Relaxed crystal structures

Na5GdO4 (Pmmn), relaxed in r2SCAN:
{"group": "Pmmn", "origin": 2, "cell": {"a": 7.516, "b": 7.812, "c": 5.518}, "sites": [["Na", "2a", 0.25, 0.25, 0.2137], ["Na", "8g", 0.0095, 0.5578, 0.2539], ["Gd", "2b", 0.25, 0.75, 0.7793], ["O", "4e", 0.25, 0.5137, 0.991], ["O", "4f", 0.5103, 0.25, 0.4335]]}

K5GdO4 (Pmmn), relaxed in r2SCAN:
{"group": "Pmmn", "origin": 2, "cell": {"a": 8.322, "b": 8.576, "c": 6.256}, "sites": [["K", "2a", 0.25, 0.25, 0.1863], ["K", "8g", 0.013, 0.5599, 0.258], ["Gd", "2b", 0.25, 0.75, 0.7841], ["O", "4e", 0.25, 0.5341, 0.9726], ["O", "4f", 0.5273, 0.25, 0.4001]]}

Cs5GdO4 (Pmmn), relaxed in r2SCAN:
{"group": "Pmmn", "origin": 2, "cell": {"a": 8.506, "b": 9.851, "c": 6.956}, "sites": [["Cs", "2a", 0.25, 0.25, 0.1644], ["Cs", "8g", 0.0125, 0.563, 0.2574], ["Gd", "2b", 0.25, 0.75, 0.7821], ["O", "4e", 0.25, 0.562, 0.9547], ["O", "4f", 0.531, 0.25, 0.3839]]}

Cs5GdO4 (P21/m), relaxed in r2SCAN:
{"group": "P2_1/m", "cell": {"a": 7.037, "b": 9.998, "c": 8.103, "beta": 107.03}, "sites": [["Cs", "2e", 0.154, 0.25, 0.2784], ["Cs", "4f", 0.2778, 0.5647, 0.5617], ["Cs", "4f", 0.2841, 0.5652, 0.0768], ["Gd", "2e", 0.2148, 0.25, 0.8007], ["O", "2e", 0.3914, 0.25, 0.621], ["O", "2e", 0.4169, 0.25, 0.065], ["O", "4f", 0.0404, 0.0641, 0.756]]}

Cs6Gd4O9 (P-3m1), relaxed in r2SCAN:
{"group": "P-3m1", "cell": {"a": 7.177, "c": 10.617}, "sites": [["Gd", "1a", 0, 0, 0], ["Gd", "3e", 0.5, 0, 0], ["O", "2d", "1/3", "2/3", 0.8964], ["O", "6i", 0.1638, 0.8362, 0.1084], ["O", "1b", 0, 0, 0.5], ["Cs", "6i", 0.8352, 0.1648, 0.3111]]}

Cs6Gd4O9 (P-3), relaxed in r2SCAN:
{"group": "P-3", "cell": {"a": 7.075, "c": 10.432}, "sites": [["Gd", "1a", 0, 0, 0], ["Gd", "3e", 0.5, 0, 0], ["O", "2d", "1/3", "2/3", 0.8867], ["O", "6g", 0.1608, 0.8289, 0.1094], ["O", "1b", 0, 0, 0.5], ["Cs", "6g", 0.9614, 0.2999, 0.3278]]}

K6Gd4O9 (P2/m), relaxed in r2SCAN:
{"group": "P2/m", "cell": {"a": 6.076, "b": 3.553, "c": 15.96, "beta": 96.66}, "sites": [["K", "1a", 0, 0, 0], ["K", "1e", 0.5, 0.5, 0], ["O", "2m", 0.705, 0, 0.1219], ["O", "2n", 0.2021, 0.5, 0.1216], ["Gd", "2m", 0.393, 0, 0.1953], ["Gd", "2n", 0.8909, 0.5, 0.1955], ["O", "2m", 0.0833, 0, 0.2694], ["O", "2n", 0.578, 0.5, 0.2685], ["K", "2m", 0.8108, 0, 0.3978], ["K", "2n", 0.2673, 0.5, 0.3854], ["O", "1f", 0, 0.5, 0.5]]}

K6Gd4O9 (C2/m), relaxed in r2SCAN:
{"group": "C2/m", "cell": {"a": 26.813, "b": 3.539, "c": 7.325, "beta": 108.38}, "sites": [["O", "2a", 0, 0, 0], ["Gd", "4i", 0.9046, 0, 0.8447], ["Gd", "4i", 0.3007, 0, 0.945], ["O", "4i", 0.3921, 0, 0.0471], ["O", "4i", 0.7913, 0, 0.147], ["O", "4i", 0.1892, 0, 0.2472], ["O", "4i", 0.5933, 0, 0.3578], ["K", "4i", 0.2994, 0, 0.453], ["K", "4i", 0.8917, 0, 0.3402], ["K", "4i", 0.4918, 0, 0.2395]]}
